Relaxed point defects in AgAlMg2Te4 (I-42m)

Each is one defect in a periodic cell, named by the atoms that it adds and removes. Nearby atoms may have rearranged, and its site needn't be the most stable one. Unless it was free, the lattice is the bulk crystal's, which may come from another functional.

One Te vacancy (Ag8Al8Mg16Te31), relaxed in r2SCAN+rVV10:
63
Lattice="-12.8018 0 0 -12.8018 -12.8018 0 6.4009 6.4009 12.4218" pbc="T T T"
Ag -6.478 -6.478 0.009
Al -3.189 -3.189 0.029
Al -9.792 -9.792 0.068
Ag -11.601 -11.601 0.661
Te -1.619 -1.619 1.404
Te -17.509 -11.117 1.49
Te -8.211 -8.211 1.482
Te -14.426 -8.094 1.5
Te -4.754 -4.754 1.482
Te -11.117 -4.708 1.49
Te -8.094 -1.624 1.5
Mg -12.65 -9.753 2.861
Mg -9.753 0.152 2.861
Mg -19.214 -9.611 3.087
Mg -15.983 -6.407 3.109
Mg -9.611 -6.412 3.087
Mg -12.848 -3.179 3.055
Mg -6.407 -3.181 3.109
Mg -3.179 -0.046 3.055
Te -11.295 -8.003 4.627
Te -11.265 -1.455 4.598
Te -8.003 1.507 4.627
Te -1.455 1.537 4.598
Te -17.689 -7.934 4.695
Te -14.298 -4.884 4.721
Te -7.934 -4.887 4.695
Te -4.884 -1.496 4.721
Ag -9.588 -9.588 6.207
Al -12.79 -6.463 6.187
Al -6.402 -6.402 6.202
Ag -9.669 -3.193 6.155
Ag -3.205 -3.205 6.211
Al -6.463 0.012 6.187
Al 0.015 0.015 6.16
Ag -3.193 3.132 6.155
Te -14.342 -7.965 7.686
Te -7.916 -7.916 7.722
Te -11.257 -4.93 7.716
Te -4.885 -4.885 7.708
Te -7.965 -1.54 7.686
Te -1.505 -1.505 7.681
Te -4.93 1.545 7.716
Te 1.521 1.521 7.696
Mg -16.029 -6.455 9.323
Mg -12.819 -3.225 9.305
Mg -6.455 -3.227 9.323
Mg -9.611 -0.001 9.321
Mg -3.225 -0.017 9.305
Mg -0.001 3.19 9.321
Mg -9.492 -6.355 9.42
Mg -6.355 3.31 9.42
Te -14.534 -4.744 10.93
Te -11.111 -1.724 10.929
Te -4.745 -1.732 10.93
Te -8.081 1.697 10.91
Te -1.724 1.69 10.929
Te 1.697 4.721 10.91
Te -7.862 -4.803 11.149
Te -4.804 4.939 11.149
Ag -12.782 -6.39 12.39
Al -9.538 -3.228 12.418
Ag -6.39 0.02 12.39
Al -3.228 3.263 12.418
